Relaxed structures from a DFT study of randomly placed interstitial O atoms in Ir (Fm-3m); 2.9 per 100 lattice sites

They can include metastable forms, forms that only their symmetry keeps from distorting, and reference structures, such as a clean host or a free molecule. Many lattices were held, and may come from another functional. Learned potentials proposed many of the starting structures, and made any amorphous part.

A periodic cell (208 Ir and 6 O atoms), relaxed in PBEsol with the lattice free:
214
Lattice="3.8637 -9.658 9.656 3.8702 -7.7266 -11.5899 13.5136 5.7863 -0.0048" pbc="T T T"
Ir 11.584 -5.823 -9.659
Ir 9.646 -3.9 -9.663
Ir 5.861 -7.736 -9.607
Ir 7.692 -5.807 -9.609
Ir 13.565 -3.857 -9.611
Ir 17.319 -3.874 -9.582
Ir 15.452 -1.914 -9.649
Ir 3.912 -7.714 -7.751
Ir 13.53 -5.831 -7.765
Ir 11.543 -3.876 -7.764
Ir 15.458 0.039 -7.763
Ir 5.812 -9.671 -7.72
Ir 9.704 -9.627 -7.707
Ir 7.743 -7.736 -7.702
Ir 11.595 -7.721 -7.723
Ir 5.797 -5.796 -7.707
Ir 9.65 -5.803 -7.725
Ir 17.378 -5.817 -7.71
Ir 7.722 -3.885 -7.728
Ir 15.453 -3.863 -7.695
Ir 13.519 -1.936 -7.71
Ir 13.358 -4.031 -5.951
Ir 15.608 -1.783 -5.959
Ir 5.821 -11.594 -5.796
Ir 9.7 -11.572 -5.766
Ir 11.598 -9.641 -5.796
Ir 5.812 -7.724 -5.784
Ir 9.66 -7.728 -5.778
Ir 13.506 -7.705 -5.798
Ir 3.904 -5.759 -5.788
Ir 7.728 -5.792 -5.796
Ir 11.538 -5.827 -5.797
Ir 15.451 -5.801 -5.785
Ir 1.942 -3.874 -5.785
Ir 5.808 -3.856 -5.8
Ir 9.647 -3.866 -5.793
Ir 17.405 -3.88 -5.785
Ir 11.584 -1.954 -5.786
Ir 7.736 -1.936 -5.839
Ir 13.526 -0.019 -5.795
Ir 7.731 -9.62 -5.75
Ir 17.354 -7.751 -5.739
O 14.488 -2.91 -4.825
Ir 9.735 -13.482 -3.887
Ir 7.742 -11.59 -3.865
Ir 15.449 -11.589 -3.868
Ir 11.588 -11.525 -3.871
Ir 5.815 -9.651 -3.864
Ir 9.659 -9.632 -3.858
Ir 13.544 -9.628 -3.868
Ir 19.338 -7.75 -3.854
Ir 3.864 -7.743 -3.879
Ir 7.732 -7.703 -3.855
Ir 11.599 -7.721 -3.867
Ir 17.437 -5.853 -3.867
Ir 5.794 -5.786 -3.878
Ir 9.663 -5.793 -3.879
Ir 13.52 -5.796 -3.861
Ir 3.865 -3.876 -3.857
Ir 7.724 -3.851 -3.886
Ir 11.587 -3.867 -3.86
Ir 9.652 -1.952 -3.876
Ir 5.788 -1.947 -3.871
Ir 7.71 -0.069 -3.912
Ir 11.554 0.026 -3.869
Ir 15.46 -0.039 -3.872
Ir 13.573 1.878 -3.869
Ir 17.384 -9.673 -3.846
Ir 15.434 -7.714 -3.848
Ir 15.62 -4.041 -3.706
Ir 13.359 -1.789 -3.698
O 20.404 -10.499 -2.783
Ir 11.603 -13.533 -1.951
Ir 9.679 -11.624 -1.983
Ir 11.645 -9.65 -1.979
Ir 5.767 -7.728 -1.982
Ir 7.738 -5.744 -1.984
Ir 5.786 -3.862 -1.958
Ir 9.68 -15.453 -1.939
Ir 7.75 -13.507 -1.938
Ir 5.828 -11.578 -1.934
Ir 13.543 -11.597 -1.93
Ir 17.416 -11.548 -1.91
Ir 7.75 -9.655 -1.936
Ir 15.451 -9.659 -1.931
Ir 9.666 -7.722 -1.938
Ir 13.519 -7.73 -1.92
Ir 17.341 -7.684 -1.919
Ir 3.848 -5.814 -1.942
Ir 11.589 -5.796 -1.935
Ir 15.432 -5.827 -1.879
Ir 1.941 -3.887 -1.936
Ir 9.649 -3.863 -1.94
Ir 13.517 -3.867 -1.93
Ir 17.435 -3.896 -1.911
Ir 3.856 -1.954 -1.942
Ir 11.552 -1.952 -1.89
Ir 15.445 -1.955 -1.938
Ir 7.709 -1.944 -1.943
Ir 9.678 -0.058 -1.936
Ir 5.779 -0.023 -1.936
Ir 13.515 0.034 -1.902
Ir 11.572 1.935 -1.938
Ir 13.514 3.859 -1.946
Ir 15.577 -13.371 -1.733
Ir 19.158 -9.461 -1.738
Ir 9.839 -9.826 -0.168
Ir 7.59 -7.572 -0.179
Ir 5.804 -5.755 -0.075
Ir 1.976 -1.958 -0.068
Ir 7.741 -15.439 0.006
Ir 9.666 -13.531 -0.001
Ir 7.763 -11.582 -0.007
Ir 11.644 -11.646 -0.01
Ir 15.442 -11.555 0.046
Ir 5.826 -9.668 0.007
Ir 13.53 -9.656 0.004
Ir 3.868 -7.786 -0.038
Ir 11.595 -7.728 -0.003
Ir 15.441 -7.738 0.014
Ir 19.322 -7.66 0.042
Ir 9.665 -5.791 -0.01
Ir 13.526 -5.794 0.002
Ir 17.379 -5.8 0.013
Ir 3.858 -3.881 -0.009
Ir 7.719 -3.863 -0.023
Ir 11.586 -3.856 -0.005
Ir 15.448 -3.87 -0.003
Ir 9.634 -1.951 -0.005
Ir 5.787 -1.945 -0.007
Ir 13.515 -1.931 -0.004
Ir 3.826 -0.05 -0.026
Ir 7.708 -0.031 0
Ir 11.57 -0.01 -0.001
Ir 15.441 -0.011 -0.002
Ir 13.455 1.94 -0.037
Ir 11.575 3.848 0.017
Ir 17.326 -9.644 0.052
Ir 9.65 1.87 0.051
Ir 0.181 -0.161 0.189
Ir 5.622 1.753 0.166
O 8.712 -8.701 0.954
Ir 4.023 -5.961 1.747
Ir 1.762 -3.712 1.774
Ir 7.742 -13.508 1.931
Ir 5.775 -11.613 1.942
Ir 9.679 -11.597 1.917
Ir 13.52 -11.604 1.925
Ir 11.596 -9.657 1.916
Ir 5.842 -7.782 1.922
Ir 13.524 -7.739 1.919
Ir 17.379 -7.741 1.922
Ir 7.738 -5.797 1.911
Ir 15.448 -5.802 1.926
Ir 11.633 -5.749 1.906
Ir 5.789 -3.876 1.912
Ir 9.631 -3.859 1.9
Ir 13.525 -3.86 1.918
Ir 17.375 -3.876 1.925
Ir 3.866 -1.946 1.928
Ir 7.708 -1.944 1.94
Ir 11.561 -1.927 1.909
Ir 15.449 -1.923 1.928
Ir 9.631 -0.029 1.922
Ir 13.505 0.008 1.917
Ir 11.574 1.907 1.943
Ir 15.438 -9.687 1.964
Ir 5.794 -0.05 1.978
Ir 7.598 -9.832 2.095
Ir 9.835 -7.565 2.071
O 2.902 -4.839 2.889
Ir 9.663 -9.665 3.847
Ir 15.46 -7.779 3.807
Ir 7.753 -7.738 3.823
Ir 5.79 -5.79 3.817
Ir 13.527 -5.8 3.839
Ir 17.422 -5.813 3.818
Ir 7.72 -3.856 3.844
Ir 11.516 -3.853 3.791
Ir 9.633 -1.919 3.847
Ir 13.45 -1.93 3.791
Ir 7.73 -11.635 3.91
Ir 5.771 -9.664 3.899
Ir 13.513 -9.669 3.86
Ir 3.852 -7.733 3.858
Ir 11.627 -7.726 3.894
Ir 9.641 -5.763 3.885
Ir 15.44 -3.874 3.852
Ir 11.565 0 3.851
Ir 4.024 -3.691 4.007
Ir 15.278 -0.166 4.013
Ir 15.614 -5.991 5.607
Ir 13.304 -3.706 5.601
Ir 5.838 -7.715 5.713
Ir 7.696 -5.785 5.735
Ir 3.867 -5.742 5.739
Ir 5.797 -11.587 5.802
Ir 7.736 -9.655 5.79
Ir 9.651 -7.738 5.787
Ir 13.541 -7.744 5.754
Ir 11.553 -5.787 5.791
Ir 17.368 -3.877 5.805
Ir 9.652 -3.803 5.757
Ir 15.45 -1.986 5.83
Ir 11.533 -1.869 5.776
O 14.331 -4.97 6.629
Ir 4.067 -7.546 7.544
Ir 11.687 -7.945 7.555
Ir 9.498 -5.634 7.558
Ir 5.793 -9.65 7.716
Ir 7.731 -7.733 7.719
Ir 15.43 -3.89 7.74
Ir 13.318 -6.001 7.901
O 10.602 -6.779 8.698

A periodic cell (208 Ir and 6 O atoms), relaxed in PBEsol with the lattice free:
214
Lattice="3.8615 -7.7231 -11.5874 -11.5863 3.8645 -7.7276 7.7221 11.5866 -3.8641" pbc="T T T"
Ir -3.82 1.931 -21.196
Ir -1.93 3.861 -21.236
Ir -0.176 5.972 -21.074
Ir -7.722 -3.845 -19.291
Ir -5.772 -1.939 -19.279
Ir -3.857 -0.005 -19.307
Ir -1.908 1.918 -19.309
Ir -3.875 3.863 -19.321
Ir -0.019 3.859 -19.312
Ir -1.984 5.804 -19.283
Ir 1.913 5.798 -19.291
Ir -0.009 7.777 -19.272
Ir -5.802 -3.849 -17.36
Ir -7.721 -1.915 -17.379
Ir -3.852 -1.913 -17.367
Ir -5.804 0.01 -17.389
Ir -1.934 0.01 -17.383
Ir -3.915 1.927 -17.431
Ir 0.007 1.914 -17.372
Ir 3.872 1.935 -17.367
Ir -1.944 3.892 -17.434
Ir 1.918 3.867 -17.371
Ir 5.814 3.878 -17.369
Ir -3.849 5.749 -17.391
Ir -0.024 5.776 -17.394
Ir 3.85 5.795 -17.371
Ir -1.944 7.727 -17.388
Ir 1.896 7.716 -17.378
Ir -0.012 9.678 -17.373
Ir 0.16 -0.167 -15.614
Ir -2.101 2.095 -15.629
Ir 1.962 -1.999 -15.465
Ir -7.73 0.01 -15.458
Ir -3.889 0.017 -15.458
Ir -5.813 1.936 -15.46
Ir 5.797 1.943 -15.458
Ir -0.041 3.866 -15.462
Ir 3.873 3.877 -15.456
Ir 1.918 5.798 -15.464
Ir -0.011 7.682 -15.495
Ir -1.98 9.652 -15.503
Ir -1.936 -5.782 -15.435
Ir -3.888 -3.855 -15.428
Ir -5.807 -1.92 -15.448
Ir -1.985 -1.889 -15.437
Ir 1.891 1.973 -15.443
Ir -3.918 3.896 -15.449
Ir 7.739 3.891 -15.436
Ir -5.813 5.774 -15.403
Ir -1.946 5.788 -15.45
Ir 5.783 5.804 -15.449
Ir -3.841 7.706 -15.424
Ir 3.827 7.718 -15.448
Ir 1.903 9.649 -15.444
Ir -0.176 -3.706 -15.283
Ir 3.686 0.136 -15.307
O -0.959 0.987 -14.505
Ir -0.184 9.487 -13.683
Ir 1.932 3.939 -13.584
Ir 7.759 5.825 -13.574
Ir 5.796 7.777 -13.55
Ir -3.872 9.611 -13.559
Ir 0.008 -5.782 -13.519
Ir -1.987 -3.866 -13.471
Ir 1.945 -3.872 -13.525
Ir -3.922 -1.956 -13.505
Ir -0.016 -1.887 -13.477
Ir 3.853 -1.941 -13.533
Ir -5.81 0.007 -13.533
Ir 1.878 0.008 -13.479
Ir 5.784 -0.013 -13.518
Ir -7.731 1.933 -13.532
Ir -3.862 1.935 -13.544
Ir 3.869 1.927 -13.519
Ir 7.706 1.932 -13.522
Ir -5.806 3.852 -13.534
Ir -1.938 3.862 -13.531
Ir 5.796 3.875 -13.521
Ir 9.613 3.926 -13.526
Ir -3.883 5.774 -13.515
Ir -0.014 5.799 -13.526
Ir 3.877 5.805 -13.52
Ir -5.803 7.716 -13.517
Ir -1.978 7.668 -13.507
Ir 1.913 7.723 -13.507
Ir 3.843 9.648 -13.529
Ir -1.939 11.584 -13.523
Ir -2.089 -0.151 -13.395
Ir 0.154 2.107 -13.361
O 0.932 10.604 -12.544
Ir 5.979 5.95 -11.761
Ir 3.695 3.725 -11.735
Ir -4.024 11.421 -11.746
Ir -1.806 13.721 -11.743
Ir 1.94 -5.765 -11.601
Ir 0.002 -3.852 -11.59
Ir 3.867 -3.859 -11.583
Ir -1.943 -1.957 -11.565
Ir 1.922 -1.916 -11.584
Ir 5.776 -1.928 -11.6
Ir -7.722 0 -11.587
Ir -3.87 0.001 -11.593
Ir -0.038 -0.001 -11.569
Ir 3.864 -0.008 -11.58
Ir -9.651 1.909 -11.598
Ir -1.921 1.932 -11.606
Ir 5.784 1.935 -11.585
Ir -5.787 1.965 -11.633
Ir -7.715 3.861 -11.614
Ir -3.848 3.858 -11.607
Ir 7.72 3.865 -11.586
Ir -5.787 5.773 -11.597
Ir -1.934 5.789 -11.596
Ir 1.939 5.8 -11.593
Ir 9.65 5.807 -11.588
Ir -3.871 7.712 -11.587
Ir 0 7.73 -11.585
Ir 3.919 7.685 -11.596
Ir 7.777 7.778 -11.603
Ir -5.836 9.611 -11.579
Ir -1.949 9.661 -11.596
Ir 1.924 1.875 -11.515
Ir -0.006 3.912 -11.549
Ir 2.085 9.482 -11.429
Ir -0.181 11.755 -11.422
O 4.85 4.833 -10.633
O -2.92 12.57 -10.614
Ir -5.668 0.163 -9.805
Ir 1.949 -3.842 -9.67
Ir 0.007 -1.918 -9.659
Ir 3.856 -1.933 -9.661
Ir 5.778 -0.001 -9.663
Ir -7.703 1.944 -9.717
Ir -0.007 1.921 -9.663
Ir -3.828 1.954 -9.685
Ir -9.639 3.908 -9.7
Ir -5.789 3.872 -9.681
Ir -1.922 3.869 -9.676
Ir 1.942 3.868 -9.662
Ir -7.707 5.797 -9.658
Ir -3.874 5.79 -9.679
Ir 0.011 5.812 -9.657
Ir 7.71 5.785 -9.676
Ir -5.785 7.709 -9.658
Ir -1.945 7.721 -9.685
Ir 5.823 7.723 -9.682
Ir 0.01 9.625 -9.66
Ir -3.861 9.655 -9.657
Ir 1.876 11.558 -9.677
Ir -1.935 -0.005 -9.65
Ir 1.928 -0.003 -9.645
Ir 3.875 1.938 -9.643
Ir 1.898 7.712 -9.611
Ir 3.922 9.668 -9.628
Ir -0.006 13.569 -9.606
Ir 5.944 3.696 -9.496
Ir 3.73 5.945 -9.493
Ir -1.827 11.437 -9.449
Ir -3.869 -0.049 -7.773
Ir -5.836 1.946 -7.783
Ir -3.873 3.846 -7.768
Ir 0.028 3.822 -7.786
Ir -1.963 5.816 -7.811
Ir 1.939 9.715 -7.756
Ir -1.924 -1.923 -7.729
Ir 1.946 -1.911 -7.734
Ir 0 0.002 -7.722
Ir 3.862 0.009 -7.723
Ir -1.935 1.912 -7.744
Ir 1.938 1.931 -7.731
Ir -7.682 3.916 -7.728
Ir 3.85 3.872 -7.72
Ir -5.774 5.8 -7.732
Ir 1.908 5.799 -7.684
Ir 5.792 5.785 -7.736
Ir -3.853 7.729 -7.737
Ir 0.018 7.738 -7.724
Ir 7.719 7.716 -7.742
Ir 3.917 7.78 -7.737
Ir -1.92 9.611 -7.676
Ir 5.824 9.663 -7.72
Ir 0.03 11.597 -7.675
Ir 3.884 11.608 -7.727
Ir -4.037 1.759 -5.964
Ir -1.836 3.939 -5.994
Ir -0.11 5.672 -5.973
Ir 2.111 7.911 -5.94
Ir 1.935 -3.86 -5.805
Ir 0.019 -1.927 -5.802
Ir -1.918 0.002 -5.781
Ir 1.935 -0.011 -5.802
Ir 0.007 1.918 -5.792
Ir 3.861 1.914 -5.791
Ir -5.795 3.864 -5.79
Ir 1.942 3.855 -5.782
Ir -3.862 5.745 -5.84
Ir 3.86 5.793 -5.787
Ir -1.884 7.701 -5.825
Ir 5.76 7.729 -5.826
Ir 7.743 9.647 -5.779
Ir 3.915 9.717 -5.775
Ir 5.829 11.558 -5.736
O -2.926 2.855 -4.803
O 1.007 6.77 -4.818
Ir 0.057 -0.048 -3.868
Ir 1.946 1.922 -3.885
Ir 0.023 3.844 -3.873
Ir 3.899 3.793 -3.866
Ir 3.864 7.724 -3.853
Ir 5.797 9.644 -3.837
Ir -1.751 1.766 -3.688
Ir 2.105 5.623 -3.692
Ir 0.076 1.947 -1.892
Ir 1.952 3.817 -1.879

A periodic cell (208 Ir and 6 O atoms), relaxed in PBEsol with the lattice free:
214
Lattice="-0.0021 11.6028 -7.7172 0.0018 -7.7353 -11.5759 -15.4515 0.0031 0.0003" pbc="T T T"
Ir -7.736 3.86 -19.283
Ir -3.889 3.889 -19.25
Ir -3.876 1.918 -17.354
Ir 0 1.93 -17.373
Ir -11.589 1.957 -17.383
Ir -7.753 1.954 -17.364
Ir -13.525 3.864 -17.367
Ir -9.672 3.867 -17.365
Ir -5.809 3.867 -17.362
Ir -1.943 3.882 -17.363
Ir -11.586 0.052 -15.478
Ir -13.494 1.949 -15.454
Ir -1.943 1.888 -15.477
Ir -3.883 3.822 -15.486
Ir -0.011 3.822 -15.479
Ir -5.844 5.799 -15.47
Ir -1.996 5.815 -15.47
Ir -5.799 -1.937 -15.429
Ir -15.394 0.038 -15.438
Ir -7.737 0.012 -15.438
Ir -3.856 -0.009 -15.43
Ir -9.66 1.947 -15.437
Ir -5.818 1.924 -15.439
Ir -11.595 3.871 -15.421
Ir -7.741 3.862 -15.436
Ir -13.524 5.797 -15.432
Ir -9.651 5.793 -15.432
Ir -1.761 -1.782 -15.276
Ir -13.671 -4.024 -13.659
Ir -11.417 -1.768 -13.669
Ir -4.029 5.66 -13.665
Ir -1.98 3.754 -13.611
Ir -0.206 5.63 -13.644
Ir -9.655 -3.857 -13.497
Ir -5.837 -3.874 -13.46
Ir -1.943 -3.871 -13.505
Ir -3.857 -1.956 -13.526
Ir -15.394 -1.939 -13.464
Ir -7.722 -1.943 -13.5
Ir -13.493 0.003 -13.503
Ir -9.611 0.033 -13.502
Ir -5.801 -0.03 -13.521
Ir -1.93 0.035 -13.476
Ir -15.418 1.923 -13.523
Ir -11.574 1.927 -13.5
Ir -7.735 1.93 -13.512
Ir -3.893 1.903 -13.513
Ir -5.839 3.825 -13.521
Ir -13.51 3.862 -13.504
Ir -9.668 3.866 -13.518
Ir -11.588 5.801 -13.505
Ir -7.742 5.811 -13.51
Ir -9.657 7.728 -13.506
O -12.533 -2.901 -12.54
O -14.498 6.734 -12.521
O -2.892 6.82 -12.521
Ir -13.52 -5.799 -11.577
Ir -9.627 -5.849 -11.579
Ir -5.813 -5.801 -11.563
Ir -1.941 -5.797 -11.565
Ir -15.446 -3.862 -11.577
Ir -7.724 -3.866 -11.563
Ir -3.868 -3.868 -11.567
Ir -1.931 -1.96 -11.594
Ir -9.641 -1.942 -11.58
Ir -5.789 -1.95 -11.574
Ir -3.865 -0.06 -11.62
Ir -11.559 -0.014 -11.572
Ir -7.715 -0.02 -11.575
Ir -0.021 0.033 -11.582
Ir -13.473 1.909 -11.589
Ir -9.631 1.917 -11.576
Ir -5.821 1.892 -11.588
Ir -1.894 1.95 -11.626
Ir -15.358 3.809 -11.573
Ir -11.519 3.816 -11.577
Ir -3.97 3.797 -11.591
Ir -7.779 3.864 -11.625
Ir -1.951 5.351 -11.605
Ir -9.671 5.808 -11.588
Ir -5.808 5.857 -11.623
Ir -11.591 7.729 -11.577
Ir -7.749 7.742 -11.582
Ir -0.001 8.176 -11.587
Ir -0.008 -7.704 -11.549
Ir -11.409 -4.03 -11.419
Ir -13.65 -1.772 -11.409
Ir -13.342 5.623 -11.403
Ir -4.043 7.926 -11.395
O -0.968 6.756 -10.626
Ir -3.708 1.755 -9.816
Ir -5.971 4.032 -9.814
Ir -13.491 -3.875 -9.67
Ir -11.561 -1.937 -9.65
Ir -5.794 -0.009 -9.651
Ir -1.89 -0.043 -9.672
Ir -15.429 1.927 -9.657
Ir -3.839 5.793 -9.698
Ir -13.543 7.744 -9.676
Ir -11.607 9.682 -9.653
Ir -15.448 -5.775 -9.648
Ir -11.586 -5.848 -9.61
Ir -7.731 -5.812 -9.65
Ir -3.879 -5.783 -9.646
Ir -9.599 -3.869 -9.602
Ir -5.798 -3.87 -9.644
Ir -1.945 -3.865 -9.649
Ir -7.71 -1.944 -9.638
Ir -3.865 -1.936 -9.645
Ir -0.023 -1.945 -9.63
Ir -9.636 -0.021 -9.644
Ir -13.485 0.054 -9.621
Ir -11.549 1.909 -9.637
Ir -7.721 1.926 -9.641
Ir -13.434 3.778 -9.611
Ir -1.904 3.813 -9.573
Ir -9.642 3.859 -9.638
Ir -11.533 5.804 -9.597
Ir -7.789 5.853 -9.649
Ir -5.874 7.748 -9.607
Ir -9.681 7.754 -9.644
Ir -7.764 9.681 -9.639
Ir -0.023 9.741 -9.576
Ir -3.939 9.773 -9.598
Ir -15.251 5.635 -9.49
Ir -2.117 7.912 -9.495
O -4.829 2.899 -8.687
Ir -15.397 -3.863 -7.762
Ir -11.547 -3.876 -7.754
Ir -13.496 -1.899 -7.776
Ir -15.421 0.027 -7.754
Ir -5.844 5.818 -7.763
Ir -7.709 -3.876 -7.706
Ir -3.865 -3.859 -7.71
Ir -9.641 -1.951 -7.712
Ir -5.785 -1.929 -7.713
Ir -1.927 -1.891 -7.749
Ir -11.562 0.007 -7.714
Ir -7.762 -0.042 -7.717
Ir -3.866 -0.002 -7.723
Ir -13.473 1.923 -7.688
Ir -9.641 1.937 -7.711
Ir -1.92 1.857 -7.747
Ir -15.362 3.802 -7.706
Ir -11.556 3.863 -7.697
Ir -7.726 3.867 -7.722
Ir -13.457 5.802 -7.665
Ir -9.648 5.812 -7.703
Ir -1.873 5.854 -7.742
Ir -15.437 7.735 -7.723
Ir -11.585 7.742 -7.712
Ir -7.77 7.754 -7.705
Ir -3.938 7.788 -7.725
Ir -13.525 9.682 -7.721
Ir -9.677 9.679 -7.718
Ir -5.823 9.69 -7.7
Ir -1.945 9.728 -7.664
Ir -5.954 1.774 -7.554
Ir -3.7 4.05 -7.578
Ir -13.355 -3.72 -5.948
Ir -1.723 -3.682 -5.916
Ir -15.386 -1.818 -5.866
Ir -1.74 3.693 -5.93
Ir -4.04 5.995 -5.913
Ir -5.796 -3.85 -5.788
Ir -11.524 -1.903 -5.788
Ir -7.735 -1.938 -5.777
Ir -3.881 -1.925 -5.761
Ir -13.465 -0.001 -5.8
Ir -9.648 0.011 -5.784
Ir -1.948 0.009 -5.781
Ir -15.389 1.879 -5.782
Ir -11.562 1.948 -5.786
Ir -3.868 1.941 -5.797
Ir -13.493 3.878 -5.763
Ir -9.65 3.879 -5.779
Ir -5.791 3.872 -5.794
Ir -15.442 5.81 -5.782
Ir -11.566 5.805 -5.776
Ir -7.708 5.799 -5.793
Ir -13.504 7.749 -5.792
Ir -1.928 7.722 -5.796
Ir -9.666 7.751 -5.783
Ir -5.858 7.79 -5.776
Ir -5.82 -0.036 -5.737
Ir -7.769 1.943 -5.738
O -2.895 4.835 -4.822
Ir -13.442 -1.862 -3.87
Ir -9.669 -1.935 -3.854
Ir -15.448 0.004 -3.858
Ir -11.559 0.029 -3.86
Ir -3.901 0.046 -3.856
Ir -13.504 1.893 -3.897
Ir -1.942 1.932 -3.861
Ir -7.73 3.877 -3.853
Ir -0.033 3.868 -3.892
Ir -13.505 5.803 -3.858
Ir -9.598 5.809 -3.898
Ir -5.868 -1.887 -3.824
Ir -2.017 -1.855 -3.833
Ir -7.773 0.005 -3.841
Ir -5.867 1.908 -3.847
Ir -9.672 1.965 -3.835
Ir -11.583 3.881 -3.849
Ir -4.031 3.695 -3.707
Ir -13.519 0.016 -1.917
Ir -9.666 0.001 -1.925
Ir -5.839 0.028 -1.905
Ir -1.965 0.02 -1.908
Ir -11.604 1.941 -1.923
Ir -7.752 1.938 -1.912
Ir -3.882 1.905 -1.876
Ir -0.051 1.899 -1.932
Ir -11.598 0.009 -0.013
